Relaxed structures from a DFT study of Hf on Ga's site next to interstitial H in Ga2O3 (C2/m); at a 6-fold site of Ga

They can include metastable forms, forms that only their symmetry keeps from distorting, and reference structures, such as a clean host or a free molecule. Many lattices were held, and may come from another functional. Learned potentials proposed many of the starting structures, and made any amorphous part.

A supercell with the defect (67 Ga, 1 H, 1 Hf and 102 O atoms), relaxed in r2SCAN:
171
Lattice="-3.3507 -4.5598 -11.2842 -1.3888 -12.1593 5.641 -10.8679 6.0797 -5.6454" pbc="T T T"
Ga -13.484 1.529 -15.263
O -13.025 -4.566 -13.501
O -13.061 -1.52 -13.493
O -13.009 1.53 -13.488
Ga -10.185 -3.06 -12.955
Ga -10.204 -0.031 -12.966
O -9.182 -4.574 -12.671
O -9.194 -1.54 -12.661
Ga -13.415 -6.077 -12.344
Ga -13.382 -3.055 -12.332
Ga -13.38 0.013 -12.33
O -11.544 -6.07 -11.658
O -5.374 -4.562 -11.634
O -11.514 -3.043 -11.643
O -11.517 -0.014 -11.637
O -7.421 -6.083 -10.953
O -13.601 -7.604 -10.948
O -13.574 -4.559 -10.94
O -7.448 -3.061 -10.921
O -13.579 -1.52 -10.935
Ga -11.675 -10.639 -10.264
Ga -11.762 -7.603 -10.253
Ga -5.52 -6.076 -10.251
Ga -11.68 -4.57 -10.25
Ga -5.549 -3.051 -10.23
Ga -11.691 -1.525 -10.24
Ga -11.679 1.523 -10.239
O -9.913 -7.603 -9.983
O -3.609 -6.064 -9.927
O -9.777 -4.6 -9.928
O -9.784 -1.542 -9.907
O -9.768 1.518 -9.913
Ga -8.765 -9.052 -9.649
Ga -8.766 -6.155 -9.65
Ga -8.793 -3.076 -9.611
Ga -8.802 -0.019 -9.606
O -12.055 -12.165 -9.1
O -12.115 -9.143 -9.098
O -5.738 -7.599 -9.081
O -12.117 -6.066 -9.091
O -5.904 -4.569 -9.077
O -12.06 -3.042 -9.09
O -5.914 -1.529 -9.071
O -12.046 0.002 -9.086
O -12.044 3.043 -9.089
H -7.935 -7.604 -8.899
O -8.343 -9.42 -7.851
O -8.343 -5.787 -7.853
O -8.312 -12.24 -7.836
O -8.31 -2.967 -7.841
O -8.29 0.024 -7.849
Ga -5.452 -13.689 -7.3
Ga -5.462 -10.654 -7.3
Ga -11.629 -9.156 -7.338
Ga -5.285 -7.599 -7.311
Ga -11.628 -6.048 -7.332
Ga -5.458 -4.545 -7.299
Ga -11.604 -3.014 -7.314
Ga -5.447 -1.516 -7.297
Ga -11.577 0.012 -7.312
Ga -11.562 3.042 -7.32
O -10.621 -7.602 -7.105
O -4.454 -12.168 -7.021
O -10.622 -10.665 -7.008
O -4.415 -9.166 -7
Hf -8.572 -7.603 -6.963
O -4.411 -6.033 -6.998
O -10.624 -4.537 -7.005
O -4.445 -3.033 -7.017
O -10.584 -1.507 -7.021
O -10.564 1.524 -7.04
O -10.563 4.559 -7.048
Ga -8.671 -13.739 -6.681
Ga -2.541 -3.036 -6.683
Ga -8.67 -1.471 -6.688
Ga -8.659 1.539 -6.695
Ga -8.713 -10.778 -6.629
Ga -8.713 -4.428 -6.633
O -6.692 -7.601 -6.06
O -6.776 -13.697 -5.981
O -6.772 -10.674 -5.968
O -12.909 -9.115 -5.993
O -12.913 -6.077 -5.991
O -6.77 -4.529 -5.971
O -6.774 -1.51 -5.986
O -6.772 1.523 -5.994
O -8.844 -12.199 -5.265
O -8.816 -9.121 -5.309
O -8.816 -6.083 -5.312
O -2.695 -4.552 -5.288
O -8.845 -3.008 -5.27
O -2.706 -1.515 -5.29
O -8.828 0.004 -5.297
O -8.827 3.04 -5.306
Ga -6.932 -12.177 -4.58
Ga -6.937 -9.15 -4.59
Ga -13.072 -7.598 -4.6
Ga -6.939 -6.048 -4.59
Ga -6.93 -3.024 -4.583
Ga -6.941 0.003 -4.593
Ga -6.938 3.039 -4.608
O -5.027 -15.203 -4.257
O -5.034 -9.123 -4.26
O -11.151 -7.607 -4.315
O -5.034 -6.075 -4.268
O -11.162 -4.57 -4.273
O -5.025 -3.034 -4.26
O -11.171 -1.519 -4.267
O -5.034 0.007 -4.264
O -11.135 1.509 -4.295
O -5.028 -12.157 -4.249
Ga -4.041 -13.68 -3.967
Ga -4.021 -10.638 -3.973
Ga -10.15 -9.122 -3.996
Ga -4.038 -7.599 -3.974
Ga -10.154 -6.089 -4.004
Ga -4.029 -4.557 -3.983
Ga -10.19 -3.04 -3.969
Ga -4.033 -1.51 -3.976
Ga -10.156 -0.009 -3.984
Ga -10.159 3.04 -3.992
O -7.292 -7.598 -3.475
O -7.32 -10.651 -3.43
O -7.318 -4.545 -3.432
O -7.31 -1.515 -3.434
O -7.317 1.522 -3.442
O -3.553 -13.675 -2.197
O -3.558 -10.633 -2.195
O -9.673 -9.112 -2.223
O -3.556 -7.598 -2.201
O -9.682 -6.09 -2.233
O -3.54 -4.566 -2.216
O -9.695 -3.042 -2.209
O -3.537 -1.526 -2.213
O -3.552 1.487 -2.202
Ga -6.832 -10.636 -1.661
Ga -6.832 -7.593 -1.688
Ga -6.836 -4.554 -1.658
Ga -6.842 -1.53 -1.656
O -5.835 -12.156 -1.376
O -5.837 -9.113 -1.39
O -5.832 -6.076 -1.401
O -11.963 -4.566 -1.389
O -5.822 -3.041 -1.388
Ga -10.047 -7.597 -1.061
Ga -10.057 -4.574 -1.073
Ga -3.905 -3.046 -1.062
Ga -3.932 -12.155 -1.04
Ga -3.935 -9.112 -1.035
Ga -3.925 -6.077 -1.044
Ga -3.923 -0.025 -1.04
O -8.158 -7.602 -0.373
O -2.032 -6.08 -0.352
O -8.191 -4.577 -0.382
O -2.018 -3.041 -0.363
O -2.051 -9.108 -0.342
O -10.219 -6.088 0.325
O -4.074 -4.563 0.327
O -4.1 -10.635 0.356
O -4.104 -7.589 0.361
Ga -2.209 -10.638 1.05
Ga -2.178 -4.566 1.032
Ga -2.215 -7.597 1.052
O -6.423 -9.108 1.374
O -6.424 -6.047 1.353
Ga -5.429 -10.628 1.669
Ga -5.441 -7.57 1.676
O -2.568 -12.162 2.201
O -2.569 -9.123 2.209
O -2.559 -6.073 2.205
Ga -2.091 -12.164 3.973

A supercell with the defect (31 Ga, 1 H, 1 Hf and 48 O atoms), relaxed in r2SCAN:
81
Lattice="-7.5171 -1.5199 5.6388 -6.1283 7.5996 -0.0022 -4.7395 -7.5996 -5.6432" pbc="T T T"
O -8.842 -3.023 -5.274
Ga -6.934 -6.052 -4.596
Ga -6.922 -3.029 -4.597
O -5.035 -6.058 -4.27
O -11.174 -1.518 -4.264
Ga -4.037 -4.527 -3.966
Ga -10.171 -3.032 -3.965
Ga -10.186 0.012 -3.982
O -7.302 -7.601 -3.473
O -7.371 -1.534 -3.454
O -7.319 -4.553 -3.442
O -9.659 -6.052 -2.22
O -9.672 -3.042 -2.206
O -3.584 -1.825 -2.2
O -9.676 -0.028 -2.221
O -9.695 2.963 -2.193
Ga -6.855 -4.589 -1.67
Ga -12.969 -3.038 -1.654
Ga -6.877 -1.558 -1.699
Ga -12.979 -0.014 -1.684
Ga -6.887 1.541 -1.694
Ga -6.877 4.564 -1.659
O -5.871 -0.007 -1.474
O -11.961 -4.549 -1.389
O -5.873 -3.067 -1.374
O -11.962 -1.521 -1.401
O -11.974 1.497 -1.397
O -5.884 3.047 -1.364
Hf -3.827 -0.006 -1.317
Ga -10.037 -7.556 -1.062
Ga -10.049 -1.533 -1.053
Ga -10.057 -4.552 -1.042
Ga -3.976 -3.18 -0.977
Ga -10.065 1.462 -1.046
O -14.32 -3.043 -0.373
O -8.155 -1.522 -0.359
O -14.319 0.014 -0.386
O -1.949 0.007 -0.413
O -8.164 -4.567 -0.35
O -8.163 1.504 -0.347
O -8.169 4.53 -0.316
O -10.201 -3.039 0.331
O -16.383 -1.509 0.329
O -4.076 -1.521 0.333
O -10.206 -0.014 0.33
O -4.068 1.518 0.328
O -10.226 -6.055 0.352
O -10.229 2.987 0.376
Ga -8.298 -3.048 1.027
Ga -14.537 -1.517 1.031
Ga -8.296 0.002 1.03
Ga -14.459 1.521 1.036
Ga -8.316 3.023 1.061
Ga -8.336 6.047 1.059
O -6.386 -3.066 1.349
O -12.688 -1.528 1.292
O -6.377 0.013 1.312
O -12.541 -4.522 1.364
O -12.558 1.471 1.35
O -6.407 3.037 1.382
Ga -11.534 -2.97 1.644
Ga -5.418 -1.527 1.636
Ga -11.549 -0.08 1.635
Ga -5.389 1.525 1.652
Ga -11.575 2.986 1.683
O -8.677 -4.551 2.197
O -8.506 -1.518 2.198
O -14.89 0.015 2.185
O -8.675 1.505 2.202
O -8.711 4.545 2.216
H -10.71 -1.528 2.384
O -11.116 0.288 3.427
O -11.074 3.088 3.437
O -11.106 6.111 3.417
Ga -8.066 -1.508 3.97
Ga -8.239 1.542 3.982
O -7.19 0.057 4.272
O -13.333 4.523 4.285
Ga -11.43 4.59 4.573
Ga -11.493 1.641 4.653
O -9.545 1.548 5.307

A supercell with the defect (31 Ga, 1 H, 1 Hf and 48 O atoms), relaxed in HSE06:
81
Lattice="-7.5171 -1.5199 5.6388 -6.1283 7.5996 -0.0022 -4.7395 -7.5996 -5.6432" pbc="T T T"
O -8.84 -3.03 -5.268
Ga -6.93 -6.051 -4.593
Ga -6.917 -3.031 -4.597
O -5.03 -6.062 -4.277
O -11.17 -1.522 -4.274
Ga -4.043 -4.531 -3.971
Ga -10.176 -3.034 -3.97
Ga -10.191 0.007 -3.989
O -7.274 -7.603 -3.473
O -7.344 -1.537 -3.452
O -7.295 -4.555 -3.44
O -9.681 -6.053 -2.222
O -9.699 -3.042 -2.209
O -3.621 -1.82 -2.194
O -9.704 -0.03 -2.226
O -9.72 2.96 -2.198
Ga -6.853 -4.59 -1.667
Ga -12.962 -3.041 -1.651
Ga -6.871 -1.559 -1.696
Ga -12.974 -0.015 -1.682
Ga -6.88 1.543 -1.689
Ga -6.871 4.57 -1.656
O -5.878 -0.006 -1.467
O -11.965 -4.551 -1.384
O -5.883 -3.07 -1.365
O -11.97 -1.522 -1.394
O -11.982 1.496 -1.395
O -5.893 3.052 -1.358
Hf -3.831 -0.006 -1.306
Ga -10.037 -7.557 -1.064
Ga -10.053 -1.534 -1.055
Ga -10.07 1.46 -1.053
Ga -10.06 -4.552 -1.043
Ga -3.98 -3.184 -0.982
O -8.169 -4.567 -0.358
O -14.321 -3.044 -0.382
O -8.159 -1.522 -0.372
O -14.32 0.013 -0.396
O -1.951 0.01 -0.431
O -8.167 1.503 -0.358
O -8.172 4.532 -0.326
O -10.201 -3.039 0.339
O -16.375 -1.513 0.34
O -4.072 -1.519 0.348
O -10.207 -0.011 0.336
O -4.064 1.519 0.342
O -10.223 -6.057 0.361
O -10.227 2.993 0.381
Ga -8.296 -3.046 1.028
Ga -14.527 -1.517 1.037
Ga -8.293 0.003 1.027
Ga -14.457 1.523 1.039
Ga -8.314 3.022 1.061
Ga -8.335 6.041 1.064
O -6.382 -3.063 1.345
O -12.677 -1.527 1.3
O -6.372 0.015 1.31
O -12.553 1.478 1.342
O -12.535 -4.525 1.359
O -6.404 3.036 1.377
Ga -11.535 -2.973 1.646
Ga -5.425 -1.524 1.635
Ga -11.553 -0.073 1.634
Ga -5.395 1.526 1.65
Ga -11.58 2.992 1.678
O -8.659 -4.547 2.201
O -8.483 -1.515 2.191
O -14.863 0.017 2.188
O -8.655 1.505 2.204
O -8.687 4.541 2.22
H -10.689 -1.528 2.409
O -11.153 0.284 3.43
O -11.098 3.09 3.434
O -11.126 6.111 3.414
Ga -8.064 -1.506 3.962
Ga -8.23 1.54 3.983
O -7.191 0.053 4.274
O -13.336 4.53 4.286
Ga -11.497 1.644 4.649
Ga -11.43 4.593 4.57
O -9.544 1.547 5.297

A supercell with the defect (31 Ga, 1 H, 1 Hf and 48 O atoms), relaxed in PBEsol:
81
Lattice="-7.5171 -1.5199 5.6388 -6.1283 7.5996 -0.0022 -4.7395 -7.5996 -5.6432" pbc="T T T"
O -8.842 -3.023 -5.275
Ga -6.933 -6.054 -4.595
Ga -6.921 -3.03 -4.594
O -5.034 -6.06 -4.269
O -11.173 -1.518 -4.263
Ga -4.038 -4.53 -3.964
Ga -10.172 -3.031 -3.965
Ga -10.187 0.01 -3.981
O -7.308 -7.602 -3.474
O -7.377 -1.536 -3.453
O -7.328 -4.555 -3.443
O -9.653 -6.052 -2.221
O -9.667 -3.041 -2.206
O -3.578 -1.826 -2.199
O -9.67 -0.028 -2.222
O -9.689 2.962 -2.193
Ga -6.857 -4.589 -1.673
Ga -12.969 -3.037 -1.656
Ga -6.879 -1.558 -1.699
Ga -12.98 -0.013 -1.686
Ga -6.888 1.541 -1.693
Ga -6.878 4.564 -1.661
O -5.874 -0.007 -1.471
O -11.964 -4.549 -1.391
O -5.877 -3.067 -1.377
O -11.966 -1.52 -1.397
O -11.978 1.497 -1.399
O -5.886 3.047 -1.368
Hf -3.829 -0.007 -1.319
Ga -10.038 -7.557 -1.065
Ga -10.051 -1.533 -1.055
Ga -10.068 1.462 -1.051
Ga -10.059 -4.552 -1.045
Ga -3.979 -3.181 -0.979
O -14.319 -3.043 -0.372
O -8.155 -1.522 -0.358
O -14.318 0.014 -0.384
O -1.949 0.006 -0.411
O -8.165 -4.567 -0.349
O -8.163 1.505 -0.346
O -8.168 4.532 -0.315
O -10.202 -3.039 0.329
O -16.383 -1.51 0.329
O -4.078 -1.517 0.33
O -10.207 -0.013 0.329
O -4.069 1.514 0.324
O -10.228 -6.056 0.352
O -10.23 2.988 0.375
Ga -8.296 -3.048 1.029
Ga -14.536 -1.517 1.036
Ga -8.294 0.003 1.033
Ga -14.459 1.521 1.038
Ga -8.314 3.024 1.065
Ga -8.337 6.047 1.06
O -6.384 -3.063 1.348
O -12.686 -1.527 1.304
O -6.375 0.015 1.313
O -12.556 1.474 1.349
O -12.539 -4.524 1.365
O -6.404 3.037 1.381
Ga -11.534 -2.973 1.645
Ga -5.418 -1.524 1.637
Ga -11.551 -0.075 1.634
Ga -5.388 1.526 1.651
Ga -11.576 2.99 1.685
O -8.683 -4.55 2.197
O -8.511 -1.517 2.197
O -14.896 0.016 2.186
O -8.68 1.506 2.202
O -8.717 4.545 2.216
H -10.679 -1.529 2.388
O -11.109 0.287 3.426
O -11.067 3.088 3.437
O -11.099 6.111 3.416
Ga -8.068 -1.508 3.969
Ga -8.238 1.542 3.982
O -7.192 0.055 4.272
O -13.336 4.523 4.285
Ga -11.43 4.591 4.569
Ga -11.495 1.64 4.651
O -9.543 1.546 5.308

A supercell with the defect (31 Ga, 1 H, 1 Hf and 48 O atoms), relaxed in RPBE:
81
Lattice="-7.5171 -1.5199 5.6388 -6.1283 7.5996 -0.0022 -4.7395 -7.5996 -5.6432" pbc="T T T"
O -8.853 -3.02 -5.284
Ga -6.943 -6.055 -4.589
Ga -6.933 -3.03 -4.583
O -5.042 -6.058 -4.253
O -11.182 -1.514 -4.248
Ga -4.031 -4.527 -3.959
Ga -10.167 -3.028 -3.96
Ga -10.181 0.013 -3.974
O -7.361 -7.601 -3.469
O -7.379 -4.556 -3.437
O -7.427 -1.535 -3.445
O -9.605 -6.05 -2.228
O -9.621 -3.04 -2.21
O -3.516 -1.834 -2.211
O -9.62 -0.027 -2.224
O -9.639 2.964 -2.197
Ga -6.863 -4.589 -1.676
Ga -12.976 -3.034 -1.659
Ga -6.883 -1.556 -1.699
Ga -12.987 -0.012 -1.69
Ga -6.894 1.537 -1.697
Ga -6.888 4.559 -1.664
O -5.859 -0.008 -1.483
O -11.958 -4.546 -1.405
O -5.866 -3.065 -1.394
O -11.958 -1.517 -1.413
O -11.968 1.498 -1.413
O -5.876 3.043 -1.386
Hf -3.811 -0.007 -1.341
Ga -10.028 -7.555 -1.075
Ga -10.051 -4.552 -1.053
Ga -10.042 -1.532 -1.059
Ga -10.057 1.465 -1.054
Ga -3.97 -3.178 -0.983
O -14.311 -3.043 -0.359
O -14.31 0.015 -0.373
O -1.941 0.004 -0.398
O -8.155 -4.565 -0.338
O -8.142 -1.521 -0.341
O -8.151 1.504 -0.333
O -8.157 4.53 -0.3
O -10.239 -6.054 0.34
O -10.212 -3.039 0.322
O -16.4 -1.508 0.313
O -4.088 -1.516 0.308
O -10.214 -0.015 0.323
O -4.081 1.509 0.304
O -10.24 2.983 0.367
Ga -8.305 -3.048 1.042
Ga -14.554 -1.517 1.042
Ga -8.303 0.002 1.047
Ga -14.469 1.52 1.044
Ga -8.321 3.024 1.075
Ga -8.346 6.05 1.064
O -12.702 -1.528 1.305
O -6.381 0.013 1.328
O -12.55 -4.525 1.379
O -6.389 -3.064 1.362
O -12.565 1.473 1.36
O -6.408 3.038 1.393
Ga -11.537 -2.972 1.643
Ga -5.407 -1.526 1.635
Ga -11.553 -0.078 1.633
Ga -5.38 1.525 1.651
Ga -11.571 2.986 1.691
O -8.726 -4.554 2.2
O -8.556 -1.519 2.217
O -14.945 0.015 2.191
O -8.721 1.508 2.209
O -8.767 4.549 2.221
H -10.71 -1.53 2.371
O -11.047 0.294 3.413
O -11.015 3.085 3.433
O -11.052 6.111 3.409
Ga -8.059 -1.511 3.979
Ga -8.249 1.545 3.981
O -7.184 0.062 4.26
O -13.326 4.513 4.274
Ga -11.488 1.636 4.647
Ga -11.419 4.588 4.56
O -9.535 1.546 5.324
